Relaxed structures from a DFT study of S on As's site at the perfect screw dislocation in GaAs (F-43m)

They can include metastable forms and reference structures, such as a clean host or a free molecule. Learned potentials proposed many of the starting structures, and made any amorphous part.

The defect in the dipole's cell (As287Ga288S, charge +1), relaxed in r2SCAN:
576
Lattice="21.2493 -19.6576 2.0034 20.655 19.6576 -2.0062 0 0 16.0337" pbc="T T T"
Ga 30.116 10.229 -0.988
As 27.791 9.444 -0.774
Ga 13.841 6.893 -0.677
As 13.845 9.348 -0.738
As 25.474 6.189 -0.599
Ga 16.158 10.18 -0.587
Ga 23.126 10.263 -0.579
Ga 25.433 13.554 -0.598
As 18.511 6.129 -0.511
Ga 20.82 6.971 -0.505
As 20.812 9.425 -0.532
As 16.157 12.636 -0.535
As 23.116 12.719 -0.504
Ga 18.465 13.48 -0.456
Ga 18.538 3.677 -0.376
As 18.439 15.934 -0.295
Ga 20.739 16.788 -0.278
Ga 40.717 0.406 0.039
As 20.652 19.237 -0.014
Ga 33.832 0.307 0.104
Ga 5.787 0.481 0.116
S 31.697 -0.7 0.175
Ga 14.124 -2.953 0.376
Ga 28.016 -2.784 0.413
As 5.689 2.921 0.387
Ga 35.99 3.613 0.436
As 33.665 2.751 0.578
Ga 8.005 3.693 0.622
As 11.855 -3.883 0.689
As 8.012 6.16 0.735
Ga 11.816 -6.298 0.766
As 30.425 -6.951 0.86
Ga 31.308 6.93 0.866
As 10.342 9.394 0.994
As 31.297 9.39 0.962
As 9.465 -6.974 1.112
Ga 28.971 3.642 1.106
As 28.993 6.113 1.122
Ga 10.332 6.934 1.067
Ga 12.677 10.147 1.238
Ga 32.747 -6.212 1.256
As 12.726 2.786 1.327
Ga 26.623 10.272 1.266
As 32.751 -3.751 1.408
As 15.017 6.096 1.375
Ga 24.302 6.998 1.415
As 17.325 9.382 1.434
As 24.301 9.453 1.405
As 26.621 12.733 1.355
Ga 7.039 -2.77 1.53
As 26.663 2.911 1.494
Ga 15.029 3.637 1.513
As 21.991 6.162 1.504
Ga 17.331 6.926 1.471
Ga 19.637 10.222 1.476
As 19.624 12.676 1.542
Ga 14.996 13.433 1.47
Ga 21.934 13.518 1.527
As 4.738 -3.643 1.59
Ga 22.01 3.709 1.627
Ga 35.06 -2.944 1.668
As 10.71 -0.568 1.657
Ga 26.786 0.478 1.734
As 19.711 2.856 1.66
As 21.895 15.97 1.698
As 24.478 -0.387 1.913
Ga 12.944 0.37 1.911
Ga 19.794 0.409 1.947
As 17.503 -0.449 2.012
Ga 2.278 0.438 2.013
As 34.982 -0.496 2.073
As 6.952 -0.335 2.101
Ga 37.279 0.378 2.082
As 20.008 -16.802 2.298
Ga 22.314 -15.951 2.311
As 22.218 -3.679 2.277
Ga 17.57 -2.9 2.267
Ga 24.523 -2.828 2.31
As 22.29 -13.496 2.445
As 19.936 -6.98 2.437
Ga 22.248 -6.136 2.44
As 15.271 -3.752 2.397
As 37.181 2.822 2.395
Ga 4.536 3.73 2.409
Ga 17.636 -12.739 2.49
Ga 24.602 -12.66 2.518
As 17.629 -10.281 2.538
As 24.601 -10.2 2.547
Ga 19.944 -9.438 2.489
Ga 15.283 -6.206 2.533
As 15.317 -13.582 2.585
As 26.922 -6.9 2.608
As 29.265 -3.618 2.61
Ga 10.612 -2.915 2.608
Ga 12.971 -9.484 2.748
Ga 26.914 -9.36 2.682
As 9.176 3.011 2.724
Ga 32.537 3.624 2.708
As 12.972 -7.033 2.766
Ga 29.254 -6.098 2.797
As 32.485 6.088 2.813
Ga 30.119 10.234 3.014
Ga 9.072 0.605 3.07
As 30.16 2.977 3.14
As 11.525 6.106 3.14
Ga 8.293 -6.103 3.18
Ga 11.524 3.638 3.229
Ga 27.807 6.949 3.18
As 27.801 9.418 3.218
As 33.941 -7.066 3.255
Ga 13.845 6.911 3.346
As 13.838 9.37 3.295
As 8.316 -3.633 3.361
Ga 31.552 -2.983 3.419
As 25.48 6.176 3.4
Ga 16.157 10.185 3.429
Ga 23.122 10.255 3.426
Ga 25.428 13.547 3.4
Ga 25.484 3.727 3.517
As 18.503 6.117 3.496
Ga 20.814 6.962 3.502
As 20.808 9.417 3.475
As 16.149 12.64 3.488
As 23.113 12.71 3.5
As 36.241 -3.771 3.641
As 16.215 2.815 3.576
As 23.186 2.887 3.641
Ga 18.526 3.662 3.63
Ga 18.458 13.484 3.562
Ga 38.536 -2.908 3.74
Ga 3.541 -2.833 3.656
As 18.425 15.938 3.732
Ga 20.726 16.793 3.743
Ga 29.891 0.711 3.814
As 27.792 -0.405 3.903
Ga 23.277 0.439 3.885
As 38.486 -0.457 4.018
As 3.378 -0.394 4.003
As 20.988 -0.42 3.952
Ga 16.261 0.376 3.954
Ga 40.769 0.405 4.038
As 20.636 19.24 4.035
As 13.935 -0.482 4.061
Ga 5.647 0.438 4.082
Ga 21.041 -2.868 4.246
Ga 33.948 0.399 4.162
As 23.481 -16.77 4.292
Ga 18.838 -15.989 4.335
As 18.742 -3.723 4.282
Ga 18.768 -6.178 4.433
As 25.694 -3.647 4.391
Ga 14.078 -2.926 4.382
As 5.71 2.907 4.398
As 18.81 -13.535 4.474
As 25.765 -13.474 4.529
Ga 21.123 -12.694 4.458
As 21.112 -10.238 4.496
Ga 23.426 -9.401 4.534
As 16.459 -7.02 4.522
As 23.415 -6.942 4.474
Ga 28.017 -2.856 4.504
As 31.746 -0.637 4.495
Ga 36.015 3.646 4.461
Ga 14.157 -12.763 4.634
Ga 16.465 -9.475 4.558
Ga 25.729 -6.11 4.567
As 33.701 2.808 4.645
Ga 28.079 -12.657 4.701
As 14.151 -10.313 4.704
As 28.08 -10.203 4.709
As 11.745 -3.666 4.673
Ga 7.999 3.832 4.682
Ga 11.762 -6.151 4.765
As 7.99 6.255 4.76
Ga 30.407 -9.432 4.944
As 30.418 -6.974 4.868
Ga 31.302 6.935 4.88
As 10.342 9.412 5.005
As 31.295 9.395 4.965
As 9.455 -6.958 5.124
Ga 10.337 6.952 5.074
Ga 32.769 -6.318 5.239
As 28.97 6.168 5.176
Ga 28.928 3.722 5.274
Ga 12.666 10.183 5.277
Ga 26.615 10.267 5.254
As 32.809 -3.899 5.351
As 12.721 2.736 5.366
As 15.014 6.076 5.388
Ga 24.301 6.99 5.419
As 17.326 9.376 5.444
As 24.298 9.444 5.406
As 26.608 12.723 5.354
Ga 7.059 -2.811 5.503
As 26.624 2.915 5.537
Ga 15.028 3.611 5.533
As 21.991 6.155 5.506
Ga 17.329 6.917 5.482
Ga 19.64 10.218 5.484
As 19.631 12.675 5.55
Ga 14.978 13.447 5.491
Ga 21.943 13.52 5.533
As 4.745 -3.658 5.589
Ga 22.01 3.702 5.632
Ga 35.08 -2.961 5.652
Ga 9.035 0.555 5.676
As 19.709 2.853 5.661
As 21.909 15.976 5.703
As 17.507 -0.458 5.949
Ga 19.792 0.404 5.907
Ga 26.621 0.479 5.866
As 35.148 -0.511 6.036
As 6.826 -0.39 6.032
As 24.36 -0.396 5.958
Ga 12.85 0.329 6.126
Ga 2.276 0.438 6.071
Ga 37.39 0.38 6.075
As 20.013 -16.804 6.305
Ga 22.316 -15.957 6.316
As 22.198 -3.687 6.292
Ga 17.563 -2.906 6.257
Ga 24.495 -2.836 6.332
As 15.265 -3.759 6.376
As 37.204 2.817 6.401
Ga 4.534 3.729 6.394
As 22.292 -13.503 6.452
Ga 17.643 -12.726 6.502
Ga 24.603 -12.665 6.528
Ga 19.943 -9.436 6.501
As 19.929 -6.981 6.451
Ga 15.282 -6.213 6.527
Ga 22.238 -6.142 6.454
As 15.328 -13.559 6.608
As 17.63 -10.272 6.553
As 24.592 -10.211 6.556
As 26.899 -6.937 6.613
As 29.234 -3.683 6.629
Ga 12.968 -9.481 6.722
Ga 26.91 -9.395 6.686
As 12.964 -7.027 6.712
As 9.171 2.869 6.657
Ga 29.222 -6.142 6.803
Ga 10.61 -3.017 6.821
Ga 32.438 3.645 6.76
As 32.468 6.107 6.832
As 31.677 -0.644 7.016
Ga 30.114 10.234 7.024
As 10.696 -0.591 7.079
As 11.511 6.104 7.143
Ga 8.272 -6.113 7.196
As 30.116 2.859 7.219
Ga 11.482 3.64 7.205
Ga 27.767 7.026 7.198
As 27.781 9.467 7.226
As 33.91 -7.019 7.318
Ga 31.569 -3.07 7.253
As 13.841 9.358 7.299
As 8.273 -3.656 7.398
As 25.464 6.187 7.416
Ga 13.839 6.898 7.35
Ga 16.158 10.183 7.436
Ga 23.13 10.259 7.433
Ga 25.437 13.551 7.409
As 18.516 6.124 7.505
Ga 20.826 6.965 7.51
As 20.817 9.42 7.483
As 16.151 12.64 7.492
As 23.12 12.715 7.509
As 16.244 2.817 7.592
Ga 18.542 3.671 7.639
Ga 25.463 3.738 7.556
Ga 18.461 13.481 7.566
As 36.199 -3.758 7.674
Ga 3.558 -2.825 7.659
As 23.163 2.892 7.659
As 18.428 15.935 7.731
Ga 20.73 16.787 7.744
Ga 38.5 -2.903 7.764
As 27.741 -0.404 7.892
Ga 23.179 0.444 7.917
As 14.191 -0.503 8.046
As 3.479 -0.383 8.025
As 20.902 -0.421 7.971
Ga 33.816 0.32 7.962
Ga 16.434 0.381 7.953
As 20.638 19.235 8.027
As 38.424 -0.458 8.09
Ga 40.714 0.401 8.081
Ga 5.785 0.483 8.139
Ga 29.935 0.566 8.237
As 23.476 -16.767 8.307
Ga 18.849 -15.984 8.346
As 18.718 -3.72 8.291
Ga 21.016 -2.869 8.256
Ga 18.754 -6.175 8.444
As 25.675 -3.665 8.397
Ga 14.125 -2.953 8.391
As 5.69 2.924 8.407
Ga 35.983 3.619 8.449
As 18.816 -13.534 8.481
As 25.768 -13.473 8.542
Ga 21.127 -12.695 8.465
As 21.112 -10.241 8.505
Ga 23.424 -9.405 8.545
As 16.443 -7.013 8.533
As 23.409 -6.951 8.484
Ga 27.974 -2.816 8.482
Ga 14.141 -12.741 8.647
Ga 16.453 -9.468 8.57
Ga 25.721 -6.119 8.575
As 33.67 2.745 8.608
Ga 8.006 3.697 8.641
Ga 28.075 -12.634 8.747
As 14.131 -10.28 8.712
As 28.079 -10.184 8.737
As 11.857 -3.881 8.704
Ga 11.817 -6.296 8.781
As 8.014 6.164 8.755
As 30.404 -6.954 8.879
Ga 31.292 6.966 8.894
Ga 30.412 -9.419 8.961
As 10.342 9.404 9.012
As 31.298 9.419 8.98
As 9.465 -6.97 9.124
Ga 10.335 6.941 9.086
Ga 28.936 3.844 9.194
As 28.943 6.263 9.168
Ga 32.703 -6.143 9.271
As 12.73 2.785 9.344
Ga 12.663 10.199 9.258
Ga 26.619 10.285 9.28
As 32.66 -3.657 9.417
As 15.023 6.093 9.392
Ga 24.301 7.005 9.435
As 24.301 9.458 9.42
As 26.622 12.743 9.367
Ga 7.042 -2.77 9.544
As 26.654 2.915 9.531
Ga 15.034 3.634 9.531
As 21.992 6.161 9.522
Ga 17.337 6.924 9.488
As 17.33 9.381 9.451
Ga 19.643 10.219 9.491
Ga 14.979 13.464 9.484
Ga 21.939 13.515 9.542
As 4.743 -3.646 9.602
As 19.629 12.674 9.557
Ga 34.996 -2.918 9.667
As 10.716 -0.567 9.672
As 19.708 2.854 9.681
Ga 22.006 3.707 9.654
As 21.898 15.967 9.712
Ga 26.565 0.448 9.835
Ga 12.952 0.37 9.927
As 17.495 -0.452 10.031
As 24.309 -0.394 9.956
Ga 2.268 0.438 10.043
Ga 19.78 0.408 9.972
As 34.808 -0.485 10.061
As 6.958 -0.335 10.118
Ga 37.156 0.369 10.096
As 20.01 -16.805 10.32
Ga 22.315 -15.953 10.331
As 22.187 -3.692 10.297
Ga 17.569 -2.902 10.285
Ga 24.481 -2.83 10.331
As 15.27 -3.749 10.414
As 37.166 2.817 10.405
Ga 4.537 3.732 10.429
As 22.289 -13.498 10.464
Ga 17.635 -12.738 10.506
Ga 24.601 -12.662 10.537
Ga 19.939 -9.442 10.508
As 19.925 -6.986 10.456
Ga 22.234 -6.144 10.462
As 15.317 -13.577 10.601
As 17.625 -10.281 10.556
As 24.596 -10.203 10.566
As 26.908 -6.905 10.627
Ga 15.285 -6.202 10.551
As 29.231 -3.626 10.62
Ga 10.616 -2.913 10.624
Ga 26.909 -9.362 10.701
As 9.178 3.012 10.74
Ga 32.469 3.657 10.715
Ga 12.973 -9.47 10.766
As 12.974 -7.023 10.783
Ga 29.233 -6.097 10.815
Ga 30.007 0.626 10.751
As 32.486 6.116 10.823
Ga 30.12 10.253 11.038
Ga 9.078 0.606 11.085
As 30.118 3.028 11.129
Ga 8.296 -6.099 11.195
Ga 11.527 3.64 11.246
As 11.528 6.108 11.155
Ga 27.779 7.028 11.228
As 33.909 -6.995 11.278
As 13.839 9.381 11.295
As 27.789 9.475 11.253
As 8.32 -3.63 11.376
Ga 31.459 -2.81 11.446
As 25.471 6.195 11.426
Ga 13.845 6.918 11.354
Ga 16.157 10.195 11.439
Ga 23.126 10.256 11.446
Ga 25.433 13.543 11.42
Ga 25.484 3.743 11.526
As 18.507 6.116 11.515
Ga 20.818 6.962 11.521
As 20.812 9.416 11.492
As 16.148 12.652 11.492
As 23.117 12.71 11.517
As 36.2 -3.737 11.647
As 16.219 2.813 11.595
Ga 18.459 13.488 11.57
Ga 3.546 -2.838 11.671
As 23.183 2.897 11.671
Ga 18.528 3.661 11.652
As 18.421 15.943 11.733
Ga 38.503 -2.897 11.755
As 27.874 -0.299 11.799
Ga 20.724 16.792 11.751
Ga 23.224 0.451 11.947
As 3.384 -0.398 12.019
As 20.953 -0.419 11.995
As 38.392 -0.449 12.04
Ga 16.265 0.375 11.979
As 20.627 19.241 12.031
As 13.939 -0.48 12.082
Ga 5.653 0.438 12.098
Ga 40.705 0.404 12.059
Ga 33.674 0.347 12.212
As 23.481 -16.77 12.313
Ga 18.827 -15.997 12.349
As 18.737 -3.723 12.304
Ga 21.032 -2.867 12.271
As 25.681 -3.631 12.402
Ga 14.082 -2.924 12.401
Ga 27.963 -2.722 12.429
As 31.362 -0.465 12.416
As 5.712 2.907 12.415
As 18.806 -13.54 12.49
As 25.768 -13.47 12.548
Ga 21.12 -12.695 12.475
As 21.112 -10.238 12.514
As 16.459 -7.017 12.541
As 23.418 -6.937 12.492
Ga 18.767 -6.176 12.454
Ga 35.995 3.638 12.461
Ga 14.155 -12.75 12.647
Ga 16.466 -9.47 12.576
Ga 23.427 -9.396 12.553
Ga 25.733 -6.092 12.586
As 33.683 2.798 12.612
Ga 28.082 -12.648 12.72
As 14.154 -10.302 12.72
As 28.087 -10.192 12.727
As 11.748 -3.659 12.692
Ga 8.001 3.833 12.699
Ga 11.765 -6.143 12.784
As 7.993 6.257 12.776
As 30.425 -6.949 12.879
Ga 31.303 6.95 12.892
Ga 30.413 -9.411 12.962
As 10.345 9.418 13.017
As 31.3 9.407 12.984
As 9.458 -6.943 13.144
Ga 10.339 6.957 13.089
Ga 28.96 3.757 13.194
As 28.97 6.199 13.183
Ga 32.748 -6.197 13.269
Ga 12.67 10.192 13.274
Ga 26.614 10.278 13.297
As 32.757 -3.742 13.379
As 12.721 2.735 13.383
As 15.015 6.076 13.395
Ga 24.3 7 13.442
As 24.297 9.452 13.432
As 26.607 12.731 13.387
Ga 7.062 -2.812 13.519
As 26.66 2.934 13.53
Ga 15.028 3.611 13.547
As 21.99 6.162 13.532
Ga 17.329 6.92 13.495
As 17.327 9.379 13.453
Ga 19.64 10.221 13.498
Ga 14.986 13.456 13.498
Ga 21.944 13.521 13.548
As 4.749 -3.66 13.605
As 19.632 12.678 13.56
Ga 35.057 -2.929 13.675
Ga 9.039 0.554 13.691
As 19.711 2.856 13.687
Ga 22.01 3.71 13.655
As 21.91 15.976 13.712
Ga 26.713 0.486 13.801
As 17.506 -0.455 13.982
As 6.832 -0.391 14.047
As 24.425 -0.371 13.963
Ga 19.789 0.408 13.952
As 34.98 -0.488 14.076
Ga 12.85 0.329 14.145
Ga 2.272 0.438 14.076
Ga 37.268 0.378 14.104
As 20.001 -16.804 14.322
Ga 22.309 -15.958 14.334
As 22.207 -3.677 14.312
Ga 17.565 -2.903 14.281
Ga 24.503 -2.811 14.343
As 15.267 -3.756 14.397
As 37.182 2.82 14.412
Ga 4.533 3.729 14.408
As 22.293 -13.5 14.469
Ga 17.638 -12.729 14.516
Ga 24.606 -12.656 14.545
Ga 19.945 -9.434 14.519
As 19.935 -6.977 14.47
Ga 15.285 -6.209 14.546
Ga 22.246 -6.133 14.472
As 15.322 -13.563 14.617
As 17.631 -10.273 14.569
As 24.604 -10.197 14.572
As 26.934 -6.902 14.626
As 29.294 -3.608 14.606
Ga 12.972 -9.474 14.739
Ga 26.925 -9.369 14.701
As 12.967 -7.022 14.731
As 9.172 2.868 14.672
Ga 32.509 3.649 14.691
Ga 29.265 -6.083 14.815
Ga 10.611 -3.016 14.84
Ga 30.248 0.341 14.756
As 32.484 6.106 14.836
As 10.696 -0.591 15.098
As 30.207 2.805 15.05
Ga 8.273 -6.11 15.22
Ga 11.481 3.64 15.22
As 11.511 6.103 15.157
Ga 27.792 6.994 15.225
As 33.92 -7.008 15.302
As 8.274 -3.654 15.419
Ga 31.602 -2.951 15.383
Ga 25.478 3.739 15.526
As 16.241 2.82 15.61
As 36.213 -3.747 15.673
Ga 3.561 -2.827 15.672
As 23.182 2.893 15.675
Ga 38.514 -2.9 15.771
As 28.014 -0.371 15.771
Ga 23.253 0.445 15.935
As 3.482 -0.383 16.029
As 20.954 -0.411 15.998
Ga 16.426 0.384 15.978
As 14.187 -0.503 16.067
As 38.427 -0.453 16.067
As 23.474 -16.768 16.321
As 18.73 -3.713 16.311
Ga 21.031 -2.859 16.277
Ga 18.836 -15.988 16.361
As 25.712 -3.641 16.401
As 18.812 -13.535 16.497
Ga 21.125 -12.693 16.48
As 21.118 -10.236 16.52
As 23.429 -6.937 16.497
Ga 18.761 -6.169 16.461
As 25.769 -13.471 16.557
Ga 16.458 -9.465 16.586
Ga 23.433 -9.395 16.56
As 16.449 -7.009 16.55
Ga 25.747 -6.102 16.585
Ga 14.151 -12.738 16.658
As 14.136 -10.278 16.728
Ga 28.076 -12.632 16.762
As 28.083 -10.181 16.751
Ga 30.416 -9.416 16.975
